Relaxed point defects in ZnTe (P63mc)

Each is one defect in a periodic cell, named by the atoms that it adds and removes. Nearby atoms may have rearranged, and its site needn't be the most stable one. Unless it was free, the lattice is the bulk crystal's, which may come from another functional.

One interstitial Cu atom (CuTe24Zn24, charge +1), relaxed in r2SCAN+rVV10:
49
Lattice="8.5763 0 -7.0635 -4.2882 7.4273 -7.0635 4.2882 7.4273 7.0635" pbc="T T T"
Zn 4.248 4.938 -10.514
Zn 2.125 8.623 -10.529
Zn 6.498 8.707 -10.37
Te 4.255 4.929 -7.899
Te 2.114 8.639 -7.905
Te 6.393 8.638 -7.817
Zn 8.518 2.477 -7.056
Zn 6.394 6.132 -6.994
Zn 2.121 6.17 -7.008
Zn -0.02 9.892 -7.044
Zn 4.227 9.892 -6.999
Zn 8.56 9.886 -6.99
Zn 6.403 13.594 -7.042
Cu -2.803 8.293 -5.641
Te 4.315 2.489 -4.394
Te 2.201 6.218 -4.386
Te 6.455 6.194 -4.371
Te 0.002 9.906 -4.388
Te 4.294 9.92 -4.369
Te 8.592 9.907 -4.367
Te 6.446 13.619 -4.404
Te 8.539 2.511 -4.335
Te -2.142 6.149 -4.338
Zn 0.124 4.958 -3.486
Zn 4.323 4.958 -3.479
Zn 8.634 5.058 -3.474
Zn 2.163 8.685 -3.477
Zn 6.441 8.676 -3.493
Zn 10.741 8.68 -3.485
Zn 0.007 12.387 -3.496
Zn 4.319 12.393 -3.487
Te 2.147 1.241 -0.995
Te -0.03 4.941 -0.856
Te 4.256 4.938 -0.851
Te 8.552 4.929 -0.857
Te 2.105 8.649 -0.855
Te 6.405 8.639 -0.856
Te 10.692 8.644 -0.855
Te -0.038 12.348 -0.861
Te 4.27 12.372 -0.85
Zn 2.114 6.174 0.027
Zn 6.402 6.163 0.028
Zn 4.257 9.882 0
Zn 8.545 9.878 0.027
Zn 2.108 13.56 -0.003
Te 4.273 9.94 2.644
Te 2.184 6.221 2.66
Te 6.446 6.153 2.658
Zn 6.427 8.657 3.33

One interstitial Cu atom (CuTe24Zn24, charge -1), loosely relaxed in r2SCAN+rVV10:
49
Lattice="8.5763 0 -7.0635 -4.2882 7.4273 -7.0635 4.2882 7.4273 7.0635" pbc="T T T"
Zn 2.2 8.494 -10.659
Zn 6.409 8.489 -10.622
Zn 4.335 6.341 -10.129
Cu 4.289 8.482 -9.229
Te 4.264 4.824 -7.93
Te 2.013 8.57 -7.926
Te 6.538 8.597 -7.89
Zn 6.407 13.541 -7.141
Zn 2.155 6.07 -7.034
Zn 6.355 6.09 -7.033
Zn 4.258 9.82 -7.046
Zn 8.623 9.915 -6.881
Te 8.601 2.539 -4.498
Te -2.015 6.073 -4.538
Te 6.391 13.486 -4.538
Te 4.348 2.438 -4.399
Te 2.185 6.148 -4.401
Te 6.455 6.209 -4.406
Te 4.292 9.825 -4.43
Te -0.021 9.872 -4.379
Te 8.625 10.096 -4.312
Zn 0.07 4.868 -3.554
Zn 8.594 4.979 -3.56
Zn 6.572 8.709 -3.585
Zn 10.67 8.693 -3.583
Zn 4.282 12.304 -3.578
Zn 4.336 4.92 -3.544
Zn 2.138 8.633 -3.518
Zn 0.003 12.356 -3.547
Te 2.144 1.189 -0.91
Te -0.045 4.897 -0.917
Te 4.255 4.921 -0.897
Te 8.535 4.865 -0.928
Te 2.105 8.614 -0.881
Te 6.415 8.594 -0.915
Te 10.683 8.59 -0.924
Te 0.003 12.328 -0.924
Te 4.294 12.282 -0.937
Zn -0.038 2.402 -0.089
Zn 2.163 13.55 -0.068
Zn 2.091 6.128 -0.006
Zn 6.416 6.134 -0.006
Zn 4.273 9.811 -0.009
Zn 8.55 9.793 0.034
Zn 4.222 2.494 0.072
Te 6.436 6.147 2.628
Te 2.165 6.2 2.628
Te 4.334 9.829 2.625
Zn 6.491 8.63 3.517

One interstitial Cu atom (CuTe24Zn24, charge -3), loosely relaxed in r2SCAN+rVV10:
49
Lattice="8.5763 0 -7.0635 -4.2882 7.4273 -7.0635 4.2882 7.4273 7.0635" pbc="T T T"
Cu 3.553 6.981 -12.111
Zn 2.277 8.661 -10.575
Zn 4.183 5.396 -10.544
Te 4.342 4.938 -7.89
Te 2.185 8.615 -7.943
Te 6.459 8.609 -7.922
Zn 2.164 6.097 -7.065
Zn 6.568 6.097 -7.133
Zn 0.027 9.879 -7.092
Zn 4.314 9.878 -7.06
Zn 4.3 2.492 -6.978
Zn 8.578 9.818 -6.995
Zn 8.462 1.243 -6.688
Zn -3.099 6.558 -6.439
Te 5.368 14.155 -4.861
Te 6.554 6.264 -4.45
Te 8.714 2.495 -4.371
Te 2.354 6.308 -4.416
Te 0.054 9.894 -4.444
Te 4.403 9.947 -4.394
Te 8.628 10.126 -4.418
Te 4.37 2.652 -4.346
Te -1.777 6.079 -4.237
Zn 2.246 1.231 -3.538
Zn 8.602 4.976 -3.491
Zn 4.434 5.086 -3.478
Zn -2.04 8.55 -3.503
Zn 6.613 8.725 -3.528
Zn 2.236 8.755 -3.489
Zn 0.365 4.99 -3.365
Zn 4.298 12.361 -3.359
Te 10.623 8.757 -1.126
Te -0.019 12.228 -0.966
Te 2.238 1.182 -0.927
Te 8.601 4.911 -0.9
Te 6.488 8.632 -0.87
Te 2.203 8.657 -0.851
Te 0.082 4.74 -0.791
Te 4.336 4.968 -0.848
Te 4.219 12.441 -0.79
Zn 10.865 6.298 -0.114
Zn 2.098 6.134 -0.019
Zn 4.389 9.976 -0.033
Zn 6.497 6.16 0.086
Te 2.123 6.264 2.625
Te 4.455 9.967 2.615
Te 6.302 6.137 2.703
Zn 2.203 8.82 3.332
Zn 4.177 4.933 3.492

One interstitial Cu atom (CuTe24Zn24, charge -2, atomic moments summing to 0.5 μB), loosely relaxed in r2SCAN+rVV10:
49
Lattice="8.5763 0 -7.0635 -4.2882 7.4273 -7.0635 4.2882 7.4273 7.0635" pbc="T T T"
Cu 4.049 6.803 -12.23
Zn 4.284 5.063 -10.601
Te 4.253 5.002 -7.954
Te 2.166 8.661 -7.952
Te 6.436 8.661 -7.897
Zn 4.27 2.541 -7.07
Zn 6.51 6.145 -7.131
Zn 2.066 6.158 -7.071
Zn 4.281 9.903 -7.044
Zn 8.585 9.892 -7.043
Zn -2.683 6.551 -6.767
Zn 8.563 1.19 -6.645
Te 5.956 13.785 -4.488
Te 4.377 2.576 -4.442
Te 8.692 2.566 -4.363
Te 2.3 6.243 -4.428
Te 6.523 6.266 -4.449
Te 0.06 9.905 -4.418
Te 4.349 9.934 -4.392
Te 8.645 9.977 -4.432
Te -1.866 6.154 -4.255
Zn 2.257 1.261 -3.587
Zn 6.543 1.312 -3.548
Zn 4.418 5.024 -3.525
Zn 8.637 5.049 -3.504
Zn -2.087 8.64 -3.471
Zn 2.22 8.693 -3.499
Zn 6.538 8.718 -3.521
Zn 0.273 5.005 -3.303
Zn 4.126 12.3 -3.309
Te 2.259 1.361 -0.985
Te 10.637 8.722 -1.004
Te 8.502 4.948 -0.892
Te 4.286 5.005 -0.888
Te 2.154 8.661 -0.868
Te 6.415 8.709 -0.873
Te -0.096 12.327 -0.929
Te 0.01 4.758 -0.746
Te 4.091 12.467 -0.737
Zn 10.643 6.265 -0.065
Zn 4.361 2.532 0.012
Zn 2.047 6.156 -0.028
Zn 6.403 6.227 0.04
Zn 4.278 9.985 0.015
Te 2.181 6.26 2.615
Te 6.38 6.182 2.667
Te 4.412 9.979 2.651
Zn 4.243 4.94 3.526
Zn 2.246 8.748 3.451

One interstitial Cu atom (CuTe24Zn24, atomic moments summing to 0.5 μB), relaxed in r2SCAN+rVV10:
49
Lattice="8.5763 0 -7.0635 -4.2882 7.4273 -7.0635 4.2882 7.4273 7.0635" pbc="T T T"
Zn 4.316 5.993 -10.23
Cu 4.303 8.387 -9.366
Te 4.262 4.858 -7.882
Te 2.065 8.552 -7.95
Te 6.504 8.559 -7.93
Zn 4.277 9.798 -7.061
Zn 6.417 13.544 -7.133
Zn 2.119 6.074 -6.999
Zn 6.39 6.079 -6.997
Zn 8.613 9.898 -6.911
Te 8.612 2.496 -4.466
Te -2.019 6.158 -4.501
Te 6.365 13.572 -4.508
Te 4.293 2.513 -4.415
Te 2.15 6.165 -4.378
Te 6.476 6.206 -4.385
Te 4.314 9.832 -4.435
Te 0.061 9.931 -4.43
Te 8.61 10.119 -4.337
Zn 6.38 1.171 -3.618
Zn -2.022 8.607 -3.595
Zn 6.574 8.715 -3.581
Zn 10.65 8.695 -3.595
Zn 0.038 4.865 -3.513
Zn 4.327 4.981 -3.51
Zn 8.608 4.96 -3.514
Zn 2.166 8.644 -3.504
Zn 4.279 12.299 -3.549
Te 2.152 1.171 -0.911
Te -0.044 4.869 -0.879
Te 4.257 4.922 -0.882
Te 8.548 4.854 -0.893
Te 2.098 8.607 -0.878
Te 6.405 8.597 -0.921
Te 10.682 8.592 -0.929
Te -0.012 12.317 -0.919
Te 4.283 12.279 -0.912
Zn -0.024 2.367 -0.08
Zn 2.141 13.536 -0.062
Zn 4.234 2.474 0.013
Zn 2.089 6.126 0.001
Zn 6.42 6.135 -0.004
Zn 4.265 9.805 0.001
Zn 8.542 9.779 0.015
Te 2.155 6.194 2.633
Te 6.458 6.17 2.627
Te 4.31 9.841 2.633
Zn 4.307 4.974 3.518
Zn 6.471 8.643 3.519
